Relaxed structures from a DFT study of interstitial Na at the single Shockley stacking fault (4,2) on (0001) in SiC (P63mc)

They can include metastable forms and reference structures, such as a clean host or a free molecule. Learned potentials proposed many of the starting structures, and made any amorphous part.

A guest at one site (C144NaSi144, charge +1), relaxed in r2SCAN:
289
Lattice="9.2357 -5.3322 0 0 10.6644 0 -1.5393 -0.8887 30.214" pbc="T T T"
Si 7.652 -2.639 0.03
Si 6.171 0.007 0.017
Si 9.224 0.009 0.017
Si 4.664 2.693 0.03
Si 7.696 2.652 0.017
Si 3.091 5.341 0.017
Si 6.145 5.339 0.017
Si 1.54 7.946 0.03
Si 4.62 7.984 0.017
Si 3.176 -0.055 0.095
Si 1.54 2.778 0.095
Si 9.14 5.277 0.095
C 4.617 -2.667 1.909
C 7.686 -2.659 1.917
C -0.011 -0.006 1.946
C 3.091 -0.006 1.946
C 6.158 0.002 1.909
C 1.54 2.68 1.946
C 4.63 2.673 1.917
C 7.699 2.665 1.909
C -0.001 5.332 1.909
C 3.081 5.332 1.909
C 6.158 5.334 1.909
C 1.54 7.986 1.917
Si 6.154 -3.555 2.548
Si 7.696 -0.885 2.548
Si 6.162 1.778 2.548
Si 4.62 4.448 2.548
Si -0.001 7.107 2.548
Si 3.082 7.107 2.548
Si 1.54 -0.902 2.553
Si 4.634 -0.897 2.561
Si -0.011 1.785 2.553
Si 3.092 1.785 2.553
Si 7.682 4.435 2.561
Si 1.54 4.461 2.561
C 6.157 -3.555 4.427
C 1.54 -0.891 4.428
C 4.624 -0.891 4.434
C 7.698 -0.887 4.427
C -0.001 1.779 4.428
C 3.082 1.779 4.428
C 6.159 1.777 4.427
C 4.618 4.446 4.427
C 7.692 4.441 4.434
C 1.54 4.45 4.434
C -0.001 7.11 4.427
C 3.081 7.11 4.427
Si 7.695 -4.443 5.06
Si 3.081 -1.779 5.06
Si 6.162 -1.779 5.062
Si 1.54 0.889 5.057
Si 4.621 0.889 5.06
Si 7.697 0.889 5.06
Si 0 3.558 5.06
Si 3.08 3.558 5.06
Si 6.154 3.553 5.062
Si 1.54 6.226 5.062
Si 4.619 6.221 5.06
Si -0.001 8.886 5.06
C 7.697 -4.443 6.939
C 3.08 -1.777 6.939
C 6.159 -1.778 6.94
C 1.54 0.889 6.936
C 4.619 0.889 6.939
C 7.697 0.889 6.939
C 0.001 3.556 6.939
C 3.079 3.556 6.939
C 6.156 3.555 6.94
C 1.54 6.223 6.94
C 4.619 6.222 6.939
C 0 8.887 6.939
Si 4.619 -2.666 7.573
Si 7.698 -2.666 7.574
Si 0.001 0.001 7.572
Si 3.079 0.001 7.572
Si 6.158 0 7.573
Si 1.54 2.667 7.572
Si 4.618 2.666 7.574
Si 7.697 2.667 7.573
Si 0.001 5.333 7.573
Si 3.079 5.333 7.573
Si 6.157 5.333 7.573
Si 1.54 8 7.574
C 4.618 -2.665 9.46
C 7.697 -2.666 9.46
C 0.001 0.001 9.459
C 3.079 0.001 9.459
C 6.158 0.001 9.46
C 1.54 2.667 9.459
C 4.618 2.667 9.46
C 7.697 2.667 9.46
C 0.001 5.333 9.46
C 3.079 5.333 9.46
C 6.158 5.333 9.46
C 1.54 7.999 9.46
Si 7.697 -4.443 10.085
Si 3.079 -1.776 10.085
Si 6.158 -1.777 10.085
Si 1.54 0.889 10.085
Si 4.618 0.889 10.085
Si 7.697 0.889 10.085
Si 0.001 3.555 10.085
Si 3.079 3.555 10.085
Si 6.157 3.555 10.085
Si 1.54 6.222 10.085
Si 4.618 6.222 10.085
Si 0 8.888 10.085
C 7.697 -4.443 11.968
C 3.079 -1.776 11.968
C 6.157 -1.777 11.968
C 1.54 0.889 11.968
C 4.618 0.889 11.968
C 7.697 0.889 11.968
C 0 3.555 11.968
C 3.079 3.556 11.968
C 6.157 3.556 11.968
C 1.54 6.222 11.968
C 4.618 6.222 11.968
C 0 8.888 11.968
Si 6.157 -3.554 12.594
Si 1.539 -0.888 12.594
Si 4.618 -0.888 12.594
Si 7.697 -0.888 12.594
Si 0 1.778 12.594
Si 3.079 1.778 12.594
Si 6.157 1.778 12.594
Si 1.54 4.444 12.594
Si 4.618 4.444 12.594
Si 7.697 4.444 12.594
Si 0 7.11 12.594
Si 3.079 7.11 12.594
C 6.157 -3.554 14.479
C 1.539 -0.888 14.479
C 4.618 -0.888 14.479
C 7.697 -0.888 14.479
C 0 1.778 14.479
C 3.079 1.778 14.479
C 6.157 1.778 14.479
C 1.539 4.444 14.479
C 4.618 4.444 14.479
C 7.697 4.444 14.48
C 0 7.11 14.479
C 3.079 7.11 14.479
Si 4.618 -2.665 15.102
Si 7.697 -2.665 15.102
Si 0 0.001 15.102
Si 3.079 0.001 15.102
Si 6.157 0.001 15.102
Si 1.539 2.667 15.102
Si 4.618 2.667 15.102
Si 7.697 2.667 15.102
Si 0 5.333 15.102
Si 3.079 5.333 15.102
Si 6.157 5.333 15.102
Si 1.539 7.999 15.102
C 4.618 -2.665 16.989
C 7.697 -2.665 16.989
C 0 0.001 16.99
C 3.079 0.001 16.989
C 6.157 0.001 16.989
C 1.539 2.667 16.989
C 4.618 2.667 16.989
C 7.697 2.667 16.989
C 0 5.333 16.989
C 3.079 5.333 16.989
C 6.157 5.333 16.989
C 1.539 7.999 16.989
Si 7.696 -4.443 17.615
Si 3.079 -1.777 17.615
Si 6.157 -1.777 17.614
Si 1.539 0.889 17.615
Si 4.618 0.89 17.614
Si 7.697 0.889 17.614
Si 0 3.555 17.615
Si 3.079 3.556 17.614
Si 6.157 3.555 17.615
Si 1.539 6.221 17.614
Si 4.618 6.222 17.614
Si 0 8.888 17.615
C 7.696 -4.443 19.511
C 3.079 -1.777 19.51
C 6.157 -1.777 19.509
C 1.54 0.889 19.511
C 4.618 0.89 19.509
C 7.697 0.889 19.509
C 0 3.555 19.51
C 3.079 3.556 19.509
C 6.157 3.555 19.51
C 1.539 6.221 19.509
C 4.617 6.222 19.509
C 0 8.887 19.511
Si 4.618 -2.666 20.126
Si 7.696 -2.665 20.126
Si 0 0.001 20.127
Si 3.08 0.001 20.126
Si 6.157 0.001 20.125
Si 1.54 2.668 20.126
Si 4.618 2.667 20.126
Si 7.696 2.665 20.126
Si 0 5.333 20.126
Si 3.079 5.333 20.125
Si 6.156 5.333 20.126
Si 1.54 7.998 20.126
C 4.619 -2.666 22.017
C 7.695 -2.663 22.017
C 0 0 22.019
C 3.082 0.001 22.017
C 6.157 0 22.016
C 1.541 2.669 22.017
C 4.617 2.666 22.017
C 7.695 2.664 22.017
C 0 5.334 22.017
C 3.079 5.333 22.016
C 6.154 5.333 22.017
C 1.541 7.996 22.017
Si 6.157 -3.554 22.641
Si 1.545 -0.891 22.634
Si 4.621 -0.89 22.64
Si 7.697 -0.885 22.64
Si 0 1.784 22.634
Si 3.079 1.778 22.641
Si 6.154 1.776 22.64
Si 1.539 4.448 22.64
Si 4.615 4.442 22.64
Si 7.692 4.441 22.634
Si 0 7.109 22.641
Si 3.082 7.108 22.64
C 6.158 -3.554 24.542
C 1.549 -0.894 24.53
C 4.625 -0.892 24.539
C 7.697 -0.881 24.539
C 0 1.788 24.53
C 3.079 1.778 24.542
C 6.151 1.774 24.539
C 4.612 4.44 24.539
C 7.688 4.439 24.53
C 1.539 4.452 24.539
C 0 7.11 24.542
C 3.086 7.106 24.539
Si 7.695 -2.654 25.145
Si 0 0 25.106
Si 3.09 -0.004 25.145
Si 1.541 2.678 25.145
Si 7.687 2.659 25.145
Si 6.147 5.328 25.145
Si 1.549 7.992 25.145
Si 4.62 -2.667 25.164
Si 6.157 0 25.163
Si 4.617 2.666 25.164
Si 0 5.334 25.164
Si 3.079 5.333 25.163
C 7.684 -2.632 27.042
C 0.001 0 26.962
C 3.115 -0.006 27.042
C 7.674 2.639 27.042
C 1.552 2.7 27.042
C 6.122 5.327 27.042
C 1.563 7.971 27.042
C 4.617 -2.665 27.063
C 6.158 0 27.06
C 4.62 2.667 27.063
C 0.001 5.331 27.063
C 3.079 5.333 27.06
Si 7.597 -4.386 27.606
Si 1.64 0.947 27.606
Si 0.001 8.772 27.606
Si 3.083 -1.779 27.691
Si 6.144 -1.763 27.694
Si 4.638 0.894 27.694
Si 7.691 0.87 27.694
Si 0.001 3.56 27.691
Si 3.093 3.569 27.694
Si 6.154 3.553 27.691
Si 1.545 6.202 27.694
Si 4.599 6.226 27.694
Na 0.001 0 28.95
C 7.617 -4.397 29.621
C 3.111 -1.795 29.588
C 6.154 -1.767 29.587
C 1.62 0.935 29.621
C 4.629 0.887 29.587
C 7.69 0.881 29.587
C 6.126 3.537 29.588
C 0.001 3.592 29.588
C 3.083 3.565 29.587
C 1.547 6.213 29.587
C 4.608 6.219 29.587
C 0.001 8.795 29.621

A guest at one site (C144NaSi144, charge +1), relaxed in r2SCAN:
289
Lattice="9.2357 -5.3322 0 0 10.6644 0 -1.5393 -0.8887 30.214" pbc="T T T"
Si 7.697 -2.667 0.009
Si 0.003 0.001 0.012
Si 3.079 -0.002 0.012
Si 6.158 -0.002 0.012
Si 1.539 2.666 0.012
Si 4.619 2.665 0.012
Si 7.698 2.666 0.012
Si -0.001 5.333 0.012
Si 3.078 5.332 0.012
Si 6.159 5.332 0.012
Si 1.54 7.998 0.009
Si 4.619 7.995 0.012
C 4.619 -2.668 1.899
C 7.697 -2.667 1.898
C 0.002 0 1.899
C 3.079 -0.001 1.899
C 6.158 -0.001 1.899
C 1.54 2.666 1.899
C 4.619 2.665 1.899
C 7.697 2.666 1.899
C 0 5.332 1.899
C 3.079 5.332 1.899
C 6.158 5.332 1.899
C 1.54 7.998 1.898
Si 6.158 -3.556 2.524
Si 1.54 -0.889 2.524
Si 4.619 -0.89 2.524
Si 7.697 -0.89 2.524
Si 0.001 1.777 2.524
Si 3.079 1.777 2.524
Si 6.158 1.777 2.524
Si 1.539 4.443 2.524
Si 4.619 4.443 2.524
Si 7.698 4.443 2.524
Si 0.001 7.109 2.524
Si 3.079 7.109 2.524
C 6.158 -3.555 4.408
C 1.54 -0.889 4.408
C 4.618 -0.889 4.408
C 7.697 -0.889 4.408
C 0.001 1.777 4.408
C 3.079 1.777 4.408
C 6.158 1.777 4.408
C 1.54 4.443 4.408
C 4.618 4.443 4.408
C 7.697 4.443 4.408
C 0.001 7.109 4.408
C 3.079 7.109 4.408
Si 7.697 -4.444 5.033
Si 3.079 -1.778 5.033
Si 6.158 -1.778 5.033
Si 1.54 0.888 5.033
Si 4.618 0.888 5.033
Si 7.697 0.888 5.033
Si 0.001 3.554 5.033
Si 3.079 3.554 5.033
Si 6.158 3.554 5.033
Si 1.54 6.22 5.033
Si 4.618 6.22 5.033
Si 0.001 8.886 5.033
C 7.697 -4.444 6.919
C 3.079 -1.778 6.919
C 6.158 -1.778 6.919
C 1.54 0.888 6.919
C 4.618 0.888 6.918
C 7.697 0.888 6.919
C 0.001 3.554 6.919
C 3.079 3.554 6.918
C 6.158 3.554 6.918
C 1.54 6.22 6.919
C 4.618 6.22 6.919
C 0.001 8.887 6.919
Si 4.618 -2.667 7.546
Si 7.697 -2.667 7.546
Si 0.001 0 7.546
Si 3.079 0 7.546
Si 6.157 0 7.546
Si 1.54 2.665 7.546
Si 4.618 2.665 7.546
Si 7.697 2.666 7.546
Si 0.001 5.332 7.546
Si 3.079 5.331 7.546
Si 6.158 5.332 7.546
Si 1.54 7.998 7.546
C 4.618 -2.667 9.439
C 7.697 -2.666 9.439
C 0.001 0 9.439
C 3.079 0 9.44
C 6.157 0 9.439
C 1.54 2.665 9.44
C 4.618 2.665 9.44
C 7.697 2.666 9.439
C 0 5.331 9.439
C 3.079 5.331 9.439
C 6.158 5.331 9.439
C 1.54 7.998 9.439
Si 7.698 -4.444 10.057
Si 3.079 -1.778 10.058
Si 6.157 -1.778 10.057
Si 1.54 0.888 10.059
Si 4.618 0.888 10.059
Si 7.697 0.888 10.057
Si 0.001 3.554 10.058
Si 3.079 3.554 10.059
Si 6.158 3.554 10.058
Si 1.54 6.22 10.057
Si 4.618 6.22 10.057
Si 0.001 8.887 10.057
C 7.698 -4.444 11.947
C 3.079 -1.778 11.948
C 6.157 -1.778 11.947
C 7.696 0.888 11.947
C 0.001 3.554 11.948
C 6.158 3.554 11.948
C 1.54 6.219 11.947
C 4.618 6.219 11.947
C 0.001 8.887 11.947
C 1.541 0.888 11.951
C 4.618 0.888 11.951
C 3.079 3.553 11.951
Si 6.158 -3.556 12.563
Si 1.54 -0.889 12.569
Si 4.618 -0.889 12.569
Si 7.697 -0.889 12.566
Si 0.001 1.777 12.569
Si 3.079 1.777 12.573
Si 6.158 1.777 12.569
Si 1.54 4.443 12.569
Si 4.619 4.443 12.569
Si 7.697 4.443 12.566
Si 0.001 7.109 12.563
Si 3.079 7.109 12.566
C 6.158 -3.556 14.454
C 1.54 -0.89 14.463
C 4.619 -0.89 14.463
C 7.698 -0.89 14.458
C 0 1.777 14.463
C 3.079 1.777 14.471
C 6.158 1.777 14.463
C 1.54 4.443 14.463
C 4.619 4.443 14.463
C 7.697 4.442 14.458
C 0.001 7.109 14.454
C 3.079 7.109 14.458
Si 4.621 -2.67 15.073
Si 7.694 -2.667 15.073
Si -0.002 -0.002 15.078
Si 3.079 -0.004 15.083
Si 6.16 -0.002 15.078
Si 1.538 2.667 15.083
Si 4.621 2.667 15.083
Si 7.701 2.665 15.073
Si -0.001 5.335 15.073
Si 3.079 5.334 15.078
Si 6.159 5.335 15.073
Si 1.538 7.995 15.073
C 4.623 -2.675 16.966
C 7.688 -2.667 16.966
C -0.003 -0.003 16.97
C 3.079 -0.009 16.984
C 6.162 -0.003 16.97
C 1.533 2.669 16.984
C 4.626 2.669 16.984
C 7.706 2.665 16.966
C -0.003 5.339 16.966
C 3.079 5.336 16.97
C 6.162 5.339 16.966
C 1.535 7.99 16.966
Si 7.7 -4.44 17.599
Si 3.079 -1.806 17.568
Si 6.153 -1.778 17.599
Si 1.53 0.882 17.593
Si 4.628 0.882 17.593
Si 7.695 0.892 17.599
Si -0.023 3.568 17.568
Si 3.079 3.565 17.593
Si 6.182 3.568 17.568
Si 1.537 6.216 17.599
Si 4.621 6.216 17.599
Si 0.006 8.886 17.599
C 7.706 -4.427 19.503
C 3.079 -1.891 19.466
C 6.138 -1.779 19.503
C 1.521 0.877 19.487
C 4.638 0.877 19.487
C 7.688 0.905 19.503
C -0.097 3.61 19.466
C 3.079 3.576 19.487
C 6.256 3.61 19.466
C 1.529 6.203 19.503
C 4.629 6.204 19.503
C 0.02 8.885 19.503
Si 4.635 -2.703 20.138
Si 7.658 -2.663 20.138
Si 3.079 -0.205 20.053
Si -0.004 -0.004 20.137
Si 6.163 -0.004 20.137
Si 7.736 2.669 20.138
Si 1.364 2.767 20.054
Si 4.795 2.767 20.054
Si 3.079 5.337 20.137
Si -0.022 5.363 20.138
Si 6.181 5.363 20.138
Si 1.524 7.962 20.138
Na 3.079 1.776 20.785
C 4.619 -2.676 22.024
C 7.689 -2.663 22.024
C 0.004 0.001 22.028
C 3.079 -0.033 22.047
C 6.155 0.001 22.028
C 1.512 2.681 22.047
C 4.647 2.681 22.047
C 7.705 2.669 22.024
C -0.007 5.336 22.024
C 3.079 5.328 22.028
C 6.166 5.336 22.024
C 1.54 7.989 22.024
Si 6.158 -3.556 22.668
Si 1.535 -0.903 22.674
Si 4.624 -0.903 22.674
Si 7.693 -0.887 22.667
Si -0.013 1.779 22.674
Si 6.172 1.779 22.674
Si 7.702 4.445 22.667
Si 1.531 4.454 22.674
Si 4.628 4.454 22.674
Si 0.001 7.109 22.668
Si 3.079 7.103 22.667
Si 3.079 1.776 22.893
C 6.158 -3.556 24.557
C 1.539 -0.891 24.566
C 4.62 -0.891 24.566
C 7.697 -0.889 24.557
C -0.001 1.776 24.566
C 6.16 1.776 24.566
C 1.54 4.444 24.566
C 4.619 4.444 24.566
C 7.697 4.443 24.557
C 0.001 7.109 24.557
C 3.079 7.108 24.557
C 3.079 1.777 24.681
Si 4.619 -2.671 25.193
Si 7.694 -2.665 25.193
Si -0.002 -0.002 25.196
Si 3.079 -0.031 25.229
Si 6.16 -0.002 25.196
Si 1.514 2.68 25.229
Si 4.645 2.68 25.229
Si 7.701 2.667 25.193
Si -0.002 5.334 25.193
Si 3.079 5.334 25.196
Si 6.161 5.334 25.193
Si 1.54 7.994 25.193
C 4.618 -2.669 27.075
C 7.695 -2.666 27.075
C 0.001 -0.001 27.077
C 3.079 -0.009 27.096
C 6.158 -0.001 27.077
C 1.533 2.669 27.096
C 4.626 2.669 27.096
C 7.699 2.667 27.075
C -0.001 5.332 27.075
C 3.079 5.331 27.077
C 6.16 5.332 27.075
C 1.54 7.995 27.075
Si 7.697 -4.443 27.708
Si 3.079 -1.787 27.716
Si 6.156 -1.779 27.708
Si 1.537 0.886 27.716
Si 4.622 0.886 27.716
Si 7.697 0.889 27.708
Si -0.006 3.558 27.716
Si 3.079 3.558 27.716
Si 6.165 3.558 27.716
Si 1.539 6.219 27.708
Si 4.62 6.219 27.708
Si 0.002 8.886 27.708
C 7.698 -4.443 29.589
C 3.079 -1.782 29.594
C 6.157 -1.778 29.589
C 1.539 0.888 29.594
C 4.619 0.888 29.594
C 7.697 0.889 29.589
C -0.002 3.556 29.594
C 3.079 3.555 29.594
C 6.161 3.556 29.594
C 1.54 6.219 29.589
C 4.619 6.219 29.589
C 0.002 8.886 29.589

A guest at one site (C144NaSi144, charge +1), relaxed in r2SCAN:
289
Lattice="9.2357 -5.3322 0 0 10.6644 0 -1.5393 -0.8887 30.214" pbc="T T T"
C 7.598 -2.609 1.843
C 4.716 2.723 1.843
C 1.539 7.885 1.843
C 4.599 -2.667 1.88
C -0.02 -0.011 1.865
C 3.099 -0.011 1.865
C 6.149 0.018 1.88
C 1.539 2.689 1.865
C 7.716 2.665 1.88
C -0.011 5.316 1.88
C 3.09 5.316 1.88
C 6.166 5.35 1.88
Si 9.059 -3.452 2.432
Si 3.256 1.88 2.432
Si 1.539 9.571 2.432
Si 6.118 -3.551 2.516
Si 4.623 -0.891 2.514
Si 7.674 -0.857 2.516
Si 6.196 1.781 2.516
Si 1.539 4.45 2.514
Si 7.691 4.441 2.514
Si 4.641 4.476 2.516
Si -0.016 7.074 2.516
Si 3.095 7.074 2.516
Na 1.539 0.889 3.16
C 6.15 -3.551 4.403
C 1.539 -0.92 4.427
C 4.617 -0.888 4.405
C 7.69 -0.884 4.403
C -0.027 1.793 4.427
C 3.106 1.793 4.427
C 6.164 1.781 4.403
C 1.539 4.442 4.405
C 4.624 4.448 4.403
C 7.698 4.445 4.405
C 0 7.102 4.403
C 3.079 7.102 4.403
Si 7.682 -4.444 5.047
Si 3.086 -1.789 5.047
Si 6.154 -1.775 5.04
Si 4.632 0.889 5.047
Si 7.697 0.889 5.042
Si -0.007 3.568 5.047
Si 3.086 3.568 5.047
Si 6.16 3.557 5.04
Si 1.539 6.218 5.04
Si 4.618 6.221 5.042
Si -0.007 8.875 5.047
Si 1.539 0.889 5.265
C 7.694 -4.446 6.933
C 3.082 -1.778 6.933
C 6.159 -1.778 6.925
C 4.62 0.887 6.933
C 7.697 0.889 6.925
C 0.001 3.558 6.933
C 3.078 3.558 6.933
C 6.156 3.554 6.925
C 1.539 6.223 6.925
C 4.618 6.221 6.925
C -0.003 8.887 6.933
C 1.539 0.889 7.049
Si 4.622 -2.668 7.568
Si 7.696 -2.665 7.569
Si -0.026 -0.015 7.603
Si 3.105 -0.015 7.603
Si 6.161 -0.002 7.568
Si 1.539 2.697 7.603
Si 4.619 2.667 7.569
Si 7.693 2.664 7.568
Si 0 5.337 7.568
Si 3.079 5.337 7.568
Si 6.153 5.33 7.568
Si 1.539 7.998 7.569
C 4.62 -2.667 9.455
C 7.697 -2.666 9.457
C -0.007 -0.004 9.475
C 3.086 -0.004 9.475
C 6.159 -0.001 9.455
C 1.54 2.674 9.475
C 4.617 2.666 9.457
C 7.695 2.665 9.455
C 0 5.335 9.455
C 3.079 5.335 9.455
C 6.155 5.332 9.455
C 1.54 8 9.457
Si 7.691 -4.442 10.093
Si 3.081 -1.783 10.093
Si 6.158 -1.777 10.086
Si 1.54 0.889 10.094
Si 4.624 0.89 10.093
Si 7.697 0.889 10.086
Si -0.004 3.56 10.093
Si 3.083 3.56 10.093
Si 6.157 3.555 10.086
Si 1.54 6.222 10.086
Si 4.618 6.221 10.086
Si -0.002 8.882 10.093
C 7.695 -4.442 11.971
C 3.079 -1.779 11.971
C 6.157 -1.777 11.968
C 1.54 0.889 11.972
C 4.62 0.89 11.971
C 7.697 0.889 11.968
C -0.002 3.556 11.971
C 3.081 3.556 11.971
C 6.158 3.555 11.968
C 1.54 6.221 11.968
C 4.618 6.221 11.968
C 0 8.885 11.971
Si 6.156 -3.554 12.599
Si 1.54 -0.89 12.6
Si 4.618 -0.889 12.599
Si 7.695 -0.888 12.599
Si -0.001 1.778 12.6
Si 3.08 1.778 12.6
Si 6.159 1.779 12.599
Si 1.54 4.444 12.599
Si 4.619 4.445 12.599
Si 7.696 4.444 12.599
Si 0 7.108 12.599
Si 3.079 7.108 12.599
C 6.157 -3.554 14.482
C 1.54 -0.889 14.482
C 4.618 -0.888 14.481
C 7.696 -0.888 14.482
C 0 1.778 14.482
C 3.079 1.778 14.482
C 6.158 1.778 14.482
C 1.54 4.444 14.481
C 4.619 4.444 14.482
C 7.697 4.444 14.481
C 0 7.109 14.482
C 3.079 7.109 14.482
Si 4.618 -2.666 15.108
Si 7.696 -2.666 15.108
Si 0 0 15.108
Si 3.079 0 15.108
Si 6.157 0.001 15.108
Si 1.54 2.666 15.108
Si 4.619 2.667 15.108
Si 7.697 2.666 15.108
Si 0 5.332 15.108
Si 3.079 5.332 15.108
Si 6.158 5.333 15.108
Si 1.54 7.998 15.108
C 4.618 -2.666 16.992
C 7.697 -2.666 16.992
C 0 0 16.992
C 3.079 0 16.992
C 6.157 0 16.992
C 1.54 2.666 16.992
C 4.618 2.666 16.992
C 7.697 2.666 16.992
C 0 5.332 16.992
C 3.079 5.332 16.992
C 6.158 5.333 16.992
C 1.54 7.999 16.992
Si 7.697 -4.443 17.622
Si 3.079 -1.777 17.622
Si 6.157 -1.777 17.622
Si 1.539 0.889 17.621
Si 4.618 0.889 17.622
Si 7.697 0.889 17.622
Si 0 3.555 17.622
Si 3.079 3.555 17.622
Si 6.158 3.555 17.622
Si 1.54 6.221 17.622
Si 4.618 6.221 17.622
Si 0 8.887 17.622
C 7.697 -4.443 19.513
C 3.079 -1.777 19.513
C 6.158 -1.777 19.513
C 1.539 0.889 19.513
C 4.618 0.889 19.513
C 7.697 0.889 19.513
C 0 3.555 19.513
C 3.079 3.555 19.513
C 6.157 3.555 19.513
C 1.54 6.221 19.513
C 4.618 6.221 19.513
C 0 8.888 19.513
Si 4.618 -2.666 20.133
Si 7.697 -2.666 20.134
Si 0 0 20.134
Si 3.079 0 20.134
Si 6.157 0 20.133
Si 1.539 2.666 20.134
Si 4.618 2.666 20.133
Si 7.697 2.667 20.134
Si 0 5.333 20.133
Si 3.079 5.332 20.133
Si 6.158 5.332 20.134
Si 1.54 7.999 20.134
C 4.618 -2.666 22.021
C 7.697 -2.666 22.021
C 0 0 22.022
C 3.078 0 22.021
C 6.157 0 22.021
C 1.539 2.666 22.021
C 4.618 2.666 22.021
C 7.697 2.667 22.021
C 0 5.333 22.021
C 3.079 5.333 22.021
C 6.158 5.332 22.021
C 1.539 7.999 22.021
Si 6.158 -3.555 22.647
Si 1.539 -0.888 22.648
Si 4.618 -0.888 22.646
Si 7.697 -0.889 22.646
Si 0 1.777 22.648
Si 3.079 1.778 22.647
Si 6.158 1.778 22.646
Si 1.539 4.443 22.646
Si 4.619 4.444 22.646
Si 7.697 4.444 22.648
Si 0 7.11 22.647
Si 3.079 7.11 22.646
C 6.158 -3.555 24.542
C 1.539 -0.888 24.545
C 4.617 -0.888 24.541
C 7.697 -0.889 24.541
C 0 1.777 24.545
C 3.079 1.778 24.542
C 6.158 1.778 24.541
C 1.539 4.443 24.541
C 4.619 4.444 24.541
C 7.697 4.444 24.545
C 0 7.11 24.542
C 3.078 7.11 24.541
Si 4.618 -2.666 25.157
Si 7.697 -2.666 25.16
Si 0 0 25.164
Si 3.079 0 25.16
Si 6.157 0 25.155
Si 1.54 2.666 25.16
Si 4.618 2.666 25.157
Si 7.697 2.666 25.16
Si 0 5.332 25.157
Si 3.079 5.333 25.155
Si 6.157 5.333 25.16
Si 1.539 7.999 25.16
C 4.618 -2.666 27.049
C 6.157 0 27.044
C 4.618 2.666 27.049
C 0 5.333 27.049
C 3.079 5.333 27.044
C 7.696 -2.665 27.054
C 0 0 27.062
C 3.079 0 27.054
C 1.54 2.667 27.054
C 7.696 2.666 27.054
C 6.157 5.332 27.054
C 1.54 7.998 27.054
Si 7.694 -4.442 27.674
Si 3.081 -1.779 27.669
Si 6.156 -1.774 27.664
Si 1.542 0.89 27.674
Si 4.622 0.888 27.664
Si 7.694 0.886 27.664
Si 0 3.558 27.669
Si 3.08 3.558 27.664
Si 6.155 3.554 27.669
Si 1.542 6.218 27.664
Si 4.614 6.221 27.664
Si 0 8.884 27.674
C 7.689 -4.439 29.575
C 3.083 -1.78 29.561
C 6.153 -1.769 29.557
C 1.547 0.893 29.575
C 4.627 0.889 29.557
C 7.692 0.881 29.557
C 0 3.56 29.561
C 3.083 3.563 29.557
C 6.153 3.553 29.561
C 1.544 6.214 29.557
C 4.609 6.221 29.557
C 0 8.879 29.575
Si 6.133 -3.541 30.159
Si 1.549 -0.894 30.185
Si 4.616 -0.884 30.191
Si 7.694 -0.893 30.191
Si 0 1.789 30.185
Si 3.103 1.791 30.159
Si 6.162 1.777 30.191
Si 1.542 4.439 30.191
Si 4.62 4.448 30.191
Si 7.687 4.438 30.185
Si 0 7.082 30.159
Si 3.074 7.11 30.191
